Relaxed structures from a DFT study of the Sb vacancy at the coherent twin boundary on (111) in GaSb (F-43m)

They can include metastable forms and reference structures, such as a clean host or a free molecule. Learned potentials proposed many of the starting structures, and made any amorphous part.

A guest at one site (Ga120Sb119, charge +1), relaxed in r2SCAN:
239
Lattice="13.009 -7.5107 0 0 15.0215 0 0 0 35.4334" pbc="T T T"
Sb 13.006 -7.51 2.633
Sb 10.836 -3.754 2.637
Sb 4.332 -0.004 2.632
Sb 8.67 -0.002 2.635
Sb 13.003 0 2.64
Sb 2.161 3.757 2.632
Sb 6.504 3.757 2.632
Sb 10.841 3.755 2.639
Sb 4.331 7.513 2.635
Sb 8.671 7.514 2.639
Sb 2.165 11.264 2.637
Sb 6.5 11.264 2.64
Ga 8.67 -5.004 3.524
Ga 13.004 -5.008 3.515
Ga 6.502 -1.252 3.514
Ga 10.836 -1.253 3.524
Ga 4.333 2.504 3.495
Ga 8.671 2.502 3.511
Ga 2.165 6.26 3.514
Ga 6.5 6.262 3.511
Ga 10.84 6.261 3.516
Ga 0 10.013 3.524
Ga 4.331 10.014 3.524
Ga 2.164 13.769 3.514
Sb 8.668 -5.001 6.183
Sb 12.995 -5.004 6.173
Sb 6.496 -1.26 6.172
Sb 10.831 -1.254 6.182
Sb 4.329 2.501 6.157
Sb 8.677 2.503 6.169
Sb 2.155 6.259 6.172
Sb 6.504 6.266 6.17
Sb 10.843 6.262 6.172
Sb 0.002 10.01 6.183
Sb 4.328 10.01 6.182
Sb 2.162 13.758 6.173
Ga 2.157 1.247 7.031
Ga 6.502 1.25 7.03
Ga 4.333 5.009 7.03
Ga 8.673 5.009 7.041
Ga 8.662 -2.498 7.082
Ga 13.001 -2.504 7.067
Ga 10.843 1.25 7.066
Ga 13.003 5.003 7.071
Ga 2.166 8.753 7.082
Ga 6.502 8.768 7.066
Ga 10.833 8.763 7.071
Ga 4.33 12.514 7.067
Sb 10.834 -6.254 9.747
Sb 13.003 -2.504 9.741
Sb 2.096 1.212 9.732
Sb 6.554 1.215 9.733
Sb 10.844 1.245 9.741
Sb 8.693 5.021 9.714
Sb 4.328 5.071 9.733
Sb 6.498 8.771 9.741
Sb -0.001 12.512 9.746
Sb 4.332 12.516 9.741
Sb 8.652 -2.493 9.761
Sb 2.165 8.742 9.761
Ga 4.321 2.497 10.177
Ga 8.666 -5 10.638
Ga 10.832 -1.259 10.636
Ga 8.692 2.535 10.607
Ga 6.54 6.262 10.607
Ga 10.85 6.266 10.635
Ga 0.001 10.008 10.638
Ga 4.324 10.013 10.636
Ga 12.977 -4.989 10.665
Ga 6.478 -1.27 10.698
Ga 2.138 6.249 10.698
Ga 2.166 13.736 10.666
Sb 8.656 -4.932 13.285
Sb 10.838 -1.252 13.284
Sb 2.179 -1.181 13.304
Sb 6.299 -1.04 13.329
Sb 0.065 2.48 13.304
Sb 8.714 2.457 13.26
Sb 2.248 5.977 13.329
Sb 10.809 6.242 13.281
Sb 6.483 6.321 13.26
Sb 0.055 9.965 13.285
Sb 4.333 10.014 13.284
Ga 4.074 0.594 14.117
Ga 2.549 3.232 14.117
Ga 10.885 -3.749 14.174
Ga 6.448 -3.632 14.161
Ga 8.618 -0.048 14.168
Ga 10.888 3.734 14.178
Ga 0.077 7.403 14.161
Ga 4.266 7.49 14.168
Ga 12.967 7.488 14.152
Ga 8.676 7.565 14.178
Ga 2.193 11.304 14.174
Ga 6.866 3.966 14.325
Sb 10.846 -3.759 16.821
Sb 6.501 -3.731 16.811
Sb 0.013 0.01 16.815
Sb 8.675 0.002 16.818
Sb 4.304 0.056 16.765
Sb 2.198 3.703 16.765
Sb 10.855 3.749 16.825
Sb 0.018 7.498 16.81
Sb 4.337 7.515 16.818
Sb 8.673 7.529 16.825
Sb 2.166 11.276 16.821
Sb 6.491 3.75 16.891
Ga 10.858 -6.262 17.711
Ga 4.33 -2.47 17.665
Ga 8.676 -2.5 17.706
Ga 6.488 1.213 17.711
Ga 10.85 1.241 17.699
Ga 0.024 4.987 17.665
Ga 4.292 5.015 17.711
Ga 8.703 5.026 17.712
Ga 2.171 8.766 17.706
Ga 6.498 8.779 17.699
Ga 0.005 12.537 17.711
Ga 2.172 1.256 17.769
Sb 4.337 -2.477 20.331
Sb 0.022 4.998 20.331
Sb 10.842 -6.254 20.362
Sb 8.678 -2.502 20.357
Sb 2.158 1.248 20.401
Sb 10.848 1.247 20.352
Sb 6.502 1.255 20.361
Sb 4.336 5.007 20.361
Sb 8.678 5.012 20.365
Sb 2.17 8.769 20.357
Sb 6.503 8.774 20.352
Sb 0.003 12.52 20.362
Ga 8.673 -5.005 21.243
Ga 10.857 -1.26 21.225
Ga 6.507 -1.25 21.241
Ga 8.677 2.501 21.235
Ga 2.17 6.263 21.241
Ga 6.503 6.267 21.235
Ga 10.849 6.265 21.247
Ga 0.001 10.016 21.243
Ga 4.335 10.035 21.225
Ga 13.004 -5.001 21.257
Ga 4.333 2.504 21.252
Ga 2.169 13.765 21.257
Sb 8.673 -5.004 23.894
Sb 13.006 -5.001 23.904
Sb 10.849 -1.254 23.882
Sb 6.506 -1.25 23.892
Sb 4.339 2.507 23.9
Sb 8.676 2.506 23.888
Sb 2.169 6.262 23.892
Sb 6.507 6.263 23.888
Sb 10.841 6.261 23.897
Sb 0.001 10.015 23.894
Sb 4.337 10.025 23.882
Sb 2.17 13.767 23.904
Ga 6.504 -3.753 24.781
Ga 10.837 -3.751 24.787
Ga 0.001 0.002 24.783
Ga 4.338 0.002 24.784
Ga 8.678 0 24.771
Ga 2.169 3.759 24.784
Ga 6.508 3.759 24.781
Ga 10.842 3.756 24.782
Ga 0 7.512 24.781
Ga 4.337 7.518 24.771
Ga 8.672 7.514 24.782
Ga 2.168 11.264 24.787
Sb 8.675 0.002 27.446
Sb 4.338 7.515 27.446
Sb 6.504 -3.753 27.452
Sb 10.839 -3.752 27.456
Sb 0 0.002 27.454
Sb 4.338 0.002 27.454
Sb 2.169 3.759 27.455
Sb 6.507 3.759 27.452
Sb 10.842 3.758 27.453
Sb 0 7.512 27.452
Sb 8.673 7.513 27.453
Sb 2.169 11.265 27.456
Ga 8.672 -5.005 28.34
Ga 2.169 -1.25 28.339
Ga 6.508 -1.249 28.337
Ga 10.841 -1.248 28.341
Ga 0 2.507 28.34
Ga 4.339 2.507 28.338
Ga 8.675 2.505 28.338
Ga 2.171 6.263 28.337
Ga 6.505 6.263 28.338
Ga 10.842 6.262 28.34
Ga 0 10.015 28.34
Ga 4.338 10.016 28.341
Sb 8.67 -5.006 30.992
Sb 13.007 -5.005 30.992
Sb 2.167 -1.251 30.992
Sb 6.504 -1.25 30.99
Sb 10.838 -1.249 30.993
Sb 4.336 2.505 30.991
Sb 8.672 2.504 30.991
Sb 13.007 2.504 30.992
Sb 2.168 6.261 30.99
Sb 6.503 6.261 30.991
Sb 10.84 6.261 30.992
Sb 4.335 10.014 30.993
Ga 10.84 -6.257 31.873
Ga 4.336 -2.503 31.871
Ga 8.671 -2.503 31.874
Ga 2.168 1.254 31.871
Ga 6.504 1.253 31.872
Ga 10.84 1.254 31.875
Ga -0.001 5.01 31.871
Ga 4.335 5.009 31.872
Ga 8.672 5.009 31.872
Ga 2.166 8.764 31.874
Ga 6.504 8.764 31.875
Ga -0.001 12.519 31.873
Sb 10.838 -6.258 34.53
Sb 8.669 -2.504 34.531
Sb 13.005 -2.502 34.528
Sb 2.166 1.253 34.527
Sb 6.503 1.252 34.529
Sb 10.838 1.253 34.531
Sb 4.334 5.008 34.529
Sb 8.672 5.009 34.53
Sb 13.007 5.007 34.53
Sb 2.164 8.763 34.531
Sb 6.502 8.763 34.531
Sb 4.335 12.517 34.528
Ga 10.839 -3.754 35.412
Ga -0.001 0.001 35.408
Ga 4.334 -0.001 35.407
Ga 8.671 0 35.41
Ga 13.006 0.001 35.414
Ga 2.165 3.757 35.407
Ga 6.504 3.757 35.407
Ga 10.84 3.756 35.413
Ga 4.334 7.512 35.41
Ga 8.671 7.513 35.413
Ga 2.167 11.267 35.412
Ga 6.502 11.266 35.414

A guest at one site (Ga120Sb119, charge +1), relaxed in r2SCAN:
239
Lattice="13.009 -7.5107 0 0 15.0215 0 0 0 35.4334" pbc="T T T"
Ga 12.711 7.336 0.565
Sb 6.526 -3.748 2.628
Sb 10.789 -3.731 2.605
Sb 4.399 0.037 2.614
Sb 8.704 0.04 2.626
Sb 2.234 3.787 2.614
Sb 6.523 3.764 2.62
Sb 10.875 3.829 2.599
Sb 0.019 7.522 2.628
Sb 4.388 7.514 2.626
Sb 8.756 7.5 2.599
Sb 2.165 11.205 2.605
Ga 11.252 6.494 3.006
Ga 6.566 -1.251 3.541
Ga 10.862 -1.217 3.536
Ga 12.975 2.512 3.528
Ga 8.711 2.56 3.519
Ga 2.202 6.308 3.541
Ga 6.574 6.26 3.519
Ga 4.379 10.011 3.536
Ga 8.665 9.977 3.528
Ga 4.375 2.523 3.564
Ga 2.559 -1.472 3.676
Ga 0.007 2.948 3.676
Sb 10.97 6.331 5.86
Sb 8.706 -4.993 6.173
Sb 2.187 -1.235 6.239
Sb 6.551 -1.228 6.186
Sb 10.869 -1.233 6.181
Sb 0.026 2.508 6.239
Sb 4.394 2.534 6.196
Sb 8.723 2.536 6.161
Sb 2.215 6.284 6.186
Sb 6.56 6.282 6.161
Sb 0.031 10.033 6.173
Sb 4.369 10.025 6.181
Ga 8.803 5.08 6.937
Ga 12.973 5.036 7.032
Ga 10.85 8.713 7.032
Ga 4.402 -2.5 7.083
Ga 8.712 -2.497 7.078
Ga 2.239 1.29 7.08
Ga 6.562 1.28 7.078
Ga 10.878 1.275 7.068
Ga 4.392 5.039 7.078
Ga 0.038 5.059 7.083
Ga 2.196 8.789 7.078
Ga 6.545 8.779 7.068
Sb 8.738 5.042 9.648
Sb 10.868 -6.264 9.71
Sb 4.365 -2.489 9.749
Sb 8.702 -2.496 9.743
Sb 2.198 1.266 9.745
Sb 6.541 1.271 9.742
Sb 10.867 1.262 9.734
Sb 0.029 5.02 9.749
Sb 4.374 5.025 9.742
Sb 2.192 8.779 9.743
Sb 6.529 8.776 9.734
Sb 0.012 12.539 9.71
Ga 8.703 -5.005 10.618
Ga 2.183 -1.245 10.619
Ga 6.537 -1.235 10.632
Ga 10.864 -1.238 10.632
Ga 0.015 2.509 10.619
Ga 4.369 2.519 10.629
Ga 8.709 2.546 10.598
Ga 2.201 6.275 10.632
Ga 6.562 6.265 10.598
Ga 10.866 6.271 10.633
Ga 0.02 10.035 10.618
Ga 4.362 10.023 10.632
Sb 8.696 -5.003 13.271
Sb 2.184 -1.246 13.271
Sb 6.525 -1.243 13.281
Sb 10.862 -1.242 13.281
Sb 0.015 2.51 13.271
Sb 4.357 2.513 13.278
Sb 8.695 2.526 13.257
Sb 2.189 6.268 13.281
Sb 6.538 6.262 13.257
Sb 10.859 6.267 13.28
Sb 0.018 10.028 13.271
Sb 4.358 10.023 13.281
Ga 6.528 -3.75 14.162
Ga 10.857 -3.749 14.164
Ga 0.017 0.007 14.162
Ga 4.351 0.006 14.16
Ga 8.692 0.019 14.152
Ga 2.184 3.761 14.16
Ga 6.526 3.765 14.16
Ga 10.858 3.764 14.165
Ga 0.019 7.524 14.162
Ga 4.365 7.513 14.152
Ga 8.691 7.517 14.165
Ga 2.185 11.273 14.164
Sb 6.516 -3.754 16.817
Sb 10.85 -3.753 16.818
Sb 0.009 0.002 16.816
Sb 4.344 0.002 16.815
Sb 8.682 0.008 16.81
Sb 2.176 3.757 16.815
Sb 6.515 3.758 16.815
Sb 10.85 3.758 16.819
Sb 0.009 7.516 16.817
Sb 4.35 7.511 16.81
Sb 8.682 7.513 16.819
Sb 2.177 11.268 16.818
Ga 10.849 -6.258 17.704
Ga 4.345 -2.503 17.701
Ga 8.68 -2.498 17.701
Ga 2.175 1.253 17.703
Ga 6.512 1.253 17.701
Ga 10.847 1.254 17.707
Ga 0.008 5.01 17.701
Ga 4.344 5.008 17.701
Ga 8.68 5.008 17.705
Ga 2.179 8.762 17.701
Ga 6.512 8.763 17.707
Ga 0.007 12.52 17.704
Sb 8.671 -2.505 20.358
Sb 13.008 -2.507 20.358
Sb 2.167 1.248 20.358
Sb 6.503 1.248 20.359
Sb 10.838 1.248 20.364
Sb 4.335 5.003 20.359
Sb 8.671 5.003 20.361
Sb 2.169 8.757 20.359
Sb 6.502 8.757 20.364
Sb 10.84 8.759 20.359
Sb -0.001 12.515 20.359
Sb 4.336 12.514 20.358
Ga 13.007 -5.011 21.243
Ga 6.5 -1.257 21.246
Ga 10.839 -1.258 21.247
Ga 4.333 2.499 21.242
Ga 8.667 2.5 21.249
Ga 13.007 2.499 21.242
Ga 2.164 6.253 21.246
Ga 6.501 6.251 21.249
Ga 10.838 6.254 21.245
Ga 4.333 10.011 21.247
Ga 8.67 10.01 21.242
Ga 2.166 13.765 21.243
Sb 12.998 -5.017 23.899
Sb 6.491 -1.262 23.903
Sb 10.831 -1.263 23.904
Sb 4.322 2.492 23.899
Sb 8.656 2.496 23.906
Sb 12.997 2.495 23.898
Sb 2.156 6.248 23.903
Sb 6.492 6.243 23.906
Sb 10.829 6.249 23.901
Sb 4.324 10.007 23.904
Sb 8.662 10.004 23.898
Sb 2.157 13.761 23.899
Ga 10.829 -3.77 24.79
Ga 4.32 -0.01 24.793
Ga 8.66 -0.011 24.786
Ga 12.996 -0.007 24.792
Ga 2.155 3.742 24.793
Ga 6.48 3.738 24.806
Ga 10.827 3.744 24.788
Ga 4.323 7.5 24.786
Ga 8.659 7.499 24.788
Ga 12.996 7.5 24.787
Ga 2.152 11.259 24.79
Ga 6.495 11.254 24.792
Sb 10.823 -3.778 27.467
Sb 4.312 -0.017 27.471
Sb 8.652 -0.016 27.459
Sb 12.988 -0.006 27.468
Sb 2.144 3.738 27.471
Sb 6.459 3.726 27.488
Sb 10.815 3.741 27.464
Sb 4.314 7.496 27.459
Sb 8.649 7.491 27.464
Sb 12.987 7.495 27.464
Sb 6.491 11.247 27.468
Sb 2.142 11.258 27.467
Ga 6.485 -1.269 28.346
Ga 10.821 -1.271 28.339
Ga 8.644 2.487 28.347
Ga 2.146 6.246 28.346
Ga 6.478 6.238 28.348
Ga 10.82 6.244 28.348
Ga 4.312 10.002 28.339
Ga 12.991 -5.029 28.362
Ga 4.285 2.471 28.4
Ga 12.984 2.5 28.364
Ga 8.66 9.99 28.364
Ga 2.143 13.761 28.362
Sb 12.981 -5.034 31.027
Sb 6.475 -1.272 30.998
Sb 10.813 -1.278 30.989
Sb 8.633 2.484 31
Sb 12.974 2.501 31.026
Sb 2.139 6.24 30.998
Sb 6.47 6.231 31
Sb 10.806 6.236 31.007
Sb 4.302 9.999 30.989
Sb 8.655 9.981 31.026
Sb 2.133 13.755 31.027
Sb 4.25 2.451 31.077
Ga 8.645 -2.526 31.873
Ga 12.981 -2.522 31.879
Ga 6.465 1.231 31.882
Ga 10.804 1.224 31.862
Ga 4.301 4.979 31.882
Ga 8.638 4.985 31.888
Ga 12.973 5.016 31.919
Ga 2.137 8.745 31.873
Ga 6.464 8.741 31.863
Ga 10.833 8.723 31.919
Ga 4.309 12.499 31.879
Ga 2.068 1.191 32.032
Sb 8.64 -2.536 34.529
Sb 12.989 -2.524 34.535
Sb 6.45 1.232 34.537
Sb 10.789 1.197 34.511
Sb 4.294 4.966 34.537
Sb 8.658 4.996 34.539
Sb 2.126 8.747 34.529
Sb 6.433 8.741 34.512
Sb 4.311 12.507 34.535
Sb 12.949 5.021 34.6
Sb 10.825 8.7 34.6
Sb 1.928 1.11 34.756
Ga 10.822 -3.791 35.374
Ga 4.253 -0.002 35.388
Ga 8.622 -0.034 35.406
Ga 12.971 -0.017 35.404
Ga 2.127 3.681 35.388
Ga 6.489 3.744 35.396
Ga 10.817 3.68 35.395
Ga 4.284 7.48 35.407
Ga 8.598 7.524 35.395
Ga 6.473 11.239 35.404
Ga 2.13 11.264 35.374

A guest at one site (Ga120Sb119, charge +1), relaxed in r2SCAN:
239
Lattice="13.009 -7.5107 0 0 15.0215 0 0 0 35.4334" pbc="T T T"
Ga 8.665 0.003 0
Ga 4.331 7.517 0
Sb 12.994 -7.502 2.649
Sb 10.827 -3.747 2.65
Sb 4.322 0.008 2.647
Sb 12.993 0.012 2.65
Sb 2.154 3.764 2.648
Sb 6.487 3.763 2.65
Sb 10.826 3.764 2.648
Sb 8.659 7.519 2.65
Sb 2.154 11.275 2.647
Sb 6.49 -3.747 2.652
Sb 8.653 0.007 2.661
Sb 4.321 7.524 2.661
Ga 8.659 -4.998 3.534
Ga 12.996 -4.998 3.533
Ga 2.153 -1.242 3.53
Ga 6.481 -1.246 3.545
Ga 10.827 -1.243 3.536
Ga 4.318 2.51 3.535
Ga 8.656 2.517 3.534
Ga 12.995 2.518 3.535
Ga 2.149 6.268 3.534
Ga 6.491 6.268 3.536
Ga 10.827 6.267 3.533
Ga 4.321 10.033 3.545
Sb 8.649 -4.993 6.189
Sb 12.986 -4.995 6.192
Sb 2.139 -1.235 6.189
Sb 6.464 -1.243 6.206
Sb 10.817 -1.24 6.193
Sb 4.308 2.512 6.192
Sb 8.648 2.525 6.19
Sb 12.988 2.524 6.192
Sb 2.137 6.27 6.19
Sb 6.483 6.274 6.193
Sb 10.819 6.273 6.192
Sb 4.309 10.045 6.206
Ga 10.818 -6.245 7.076
Ga 4.286 -2.474 7.128
Ga 8.643 -2.488 7.073
Ga 12.982 -2.497 7.091
Ga 2.139 1.261 7.088
Ga 6.483 1.267 7.073
Ga 10.818 1.271 7.065
Ga 4.309 5.02 7.064
Ga 8.655 5.029 7.092
Ga 12.987 5.03 7.088
Ga 2.145 8.775 7.073
Ga 6.477 8.782 7.073
Sb 8.629 -2.487 9.746
Sb 6.472 1.271 9.746
Sb 10.81 1.277 9.736
Sb 4.298 5.021 9.736
Sb 2.135 8.78 9.746
Sb 6.468 8.791 9.747
Sb 10.803 -6.238 9.754
Sb 4.246 -2.453 9.826
Sb 12.97 -2.502 9.774
Sb 2.13 1.265 9.774
Sb 8.652 5.039 9.775
Sb 12.977 5.033 9.774
Ga 8.634 -4.986 10.641
Ga 6.46 -1.233 10.633
Ga 10.799 -1.225 10.613
Ga 4.304 2.521 10.631
Ga 8.64 2.524 10.626
Ga 12.976 2.52 10.631
Ga 2.132 6.275 10.625
Ga 6.459 6.28 10.613
Ga 4.297 10.04 10.634
Ga 12.969 -5.018 10.67
Ga 10.829 6.296 10.67
Ga 2.062 13.829 10.783
Sb 8.656 -4.997 13.289
Sb 12.947 -5.019 13.348
Sb 6.447 -1.234 13.286
Sb 10.785 -1.197 13.259
Sb 4.309 2.514 13.284
Sb 8.638 2.535 13.279
Sb 12.986 2.523 13.285
Sb 2.123 6.274 13.279
Sb 6.43 6.28 13.259
Sb 10.822 6.321 13.348
Sb 4.293 10.054 13.286
Sb 1.926 -1.111 13.505
Ga 6.486 -3.745 14.145
Ga 10.813 -3.679 14.143
Ga 4.25 0.001 14.136
Ga 2.128 3.758 14.124
Ga 10.818 3.79 14.124
Ga 8.593 7.496 14.143
Ga 2.124 11.34 14.136
Ga 8.618 0.032 14.155
Ga 12.967 0.017 14.152
Ga 6.469 3.783 14.151
Ga 4.28 7.54 14.155
Ga 12.704 -7.334 14.744
Sb 10.873 -3.832 16.779
Sb 4.397 -0.038 16.796
Sb 8.702 -0.044 16.808
Sb 6.522 3.747 16.808
Sb 10.784 3.73 16.788
Sb 2.162 3.815 16.788
Sb 0.016 7.498 16.809
Sb 4.386 7.506 16.808
Sb 8.753 7.519 16.78
Sb 2.231 11.233 16.795
Sb 6.52 11.256 16.803
Ga 11.251 8.524 17.18
Ga 8.709 -2.563 17.701
Ga 4.371 -2.524 17.748
Ga 12.971 -2.512 17.71
Ga 6.565 1.249 17.721
Ga 10.859 1.215 17.719
Ga 4.376 5.008 17.72
Ga 8.66 5.043 17.711
Ga 2.2 8.712 17.721
Ga 6.572 8.759 17.701
Ga 2.555 1.469 17.857
Ga 0.003 12.072 17.858
Sb 10.969 -6.334 20.036
Sb 8.72 -2.539 20.345
Sb 6.559 8.738 20.345
Sb 4.392 -2.537 20.382
Sb 2.186 1.234 20.424
Sb 6.549 1.227 20.366
Sb 10.866 1.231 20.367
Sb 0.026 4.988 20.357
Sb 4.365 4.995 20.368
Sb 8.702 4.993 20.358
Sb 2.211 8.736 20.367
Sb 0.023 12.511 20.424
Ga 8.802 -5.083 21.115
Ga 12.969 -5.039 21.207
Ga 10.871 -1.277 21.249
Ga 6.54 6.243 21.25
Ga 10.847 6.308 21.208
Ga 2.236 -1.292 21.259
Ga 6.561 -1.279 21.254
Ga 4.4 2.498 21.262
Ga 8.707 2.496 21.257
Ga 2.19 6.231 21.256
Ga 0.035 9.961 21.263
Ga 4.387 9.977 21.255
Sb 8.741 -5.047 23.806
Sb 2.192 -1.266 23.906
Sb 6.541 -1.272 23.899
Sb 10.864 -1.269 23.898
Sb 0.012 2.481 23.867
Sb 4.364 2.486 23.91
Sb 8.699 2.491 23.903
Sb 2.191 6.243 23.902
Sb 6.531 6.247 23.898
Sb 10.866 6.26 23.867
Sb 0.029 9.999 23.91
Sb 4.372 9.992 23.899
Ga 6.567 -3.792 24.742
Ga 10.861 -3.778 24.777
Ga 0.016 -0.01 24.784
Ga 4.367 -0.023 24.791
Ga 8.702 -0.013 24.794
Ga 2.179 3.733 24.772
Ga 6.533 3.747 24.793
Ga 10.865 3.756 24.773
Ga 0.02 7.489 24.793
Ga 4.361 7.49 24.794
Ga 8.702 7.503 24.778
Ga 2.203 11.25 24.791
Sb 6.538 -3.774 27.426
Sb 10.856 -3.768 27.449
Sb 2.18 3.741 27.447
Sb 10.859 3.754 27.447
Sb 8.691 7.505 27.449
Sb 0.016 -0.009 27.454
Sb 4.356 -0.012 27.459
Sb 8.691 -0.007 27.461
Sb 6.52 3.747 27.461
Sb 0.015 7.502 27.461
Sb 4.352 7.499 27.461
Sb 2.189 11.256 27.459
Ga 8.692 -5.017 28.349
Ga 2.185 -1.26 28.346
Ga 6.526 -1.271 28.337
Ga 10.856 -1.264 28.346
Ga 0.013 2.495 28.346
Ga 4.35 2.495 28.346
Ga 8.693 2.5 28.345
Ga 2.183 6.246 28.345
Ga 6.524 6.254 28.346
Ga 10.856 6.254 28.346
Ga 0.015 10.009 28.346
Ga 4.365 10.008 28.337
Sb 8.679 -5.011 31.001
Sb 2.174 -1.255 30.998
Sb 6.511 -1.26 30.991
Sb 10.847 -1.258 30.998
Sb 0.005 2.5 30.998
Sb 4.341 2.501 30.999
Sb 8.681 2.502 30.997
Sb 2.174 6.253 30.997
Sb 6.512 6.257 30.999
Sb 10.846 6.256 30.998
Sb 0.005 10.011 30.999
Sb 4.347 10.013 30.991
Ga 10.846 -6.262 31.885
Ga 4.342 -2.507 31.882
Ga 8.678 -2.506 31.886
Ga 2.173 1.249 31.883
Ga 6.511 1.246 31.877
Ga 10.845 1.247 31.885
Ga 0.005 5.004 31.886
Ga 4.343 5.006 31.885
Ga 8.678 5.005 31.886
Ga 2.177 8.76 31.877
Ga 6.51 8.76 31.886
Ga 0.005 12.516 31.883
Sb 10.837 -6.256 34.54
Sb 4.333 -2.501 34.538
Sb 8.668 -2.501 34.543
Sb 13.005 -2.5 34.541
Sb 2.164 1.254 34.539
Sb 6.501 1.253 34.536
Sb 10.834 1.253 34.542
Sb 4.332 5.013 34.542
Sb 8.668 5.009 34.541
Sb 13.005 5.01 34.539
Sb 2.165 8.765 34.536
Sb 6.5 8.765 34.543
Ga 13.004 -7.507 35.425
Ga 6.499 -3.752 35.428
Ga 10.837 -3.752 35.426
Ga 4.332 0.003 35.422
Ga 13.005 0.006 35.425
Ga 2.164 3.759 35.424
Ga 6.498 3.758 35.425
Ga 10.836 3.759 35.424
Ga 8.668 7.514 35.426
Ga 2.164 11.269 35.423
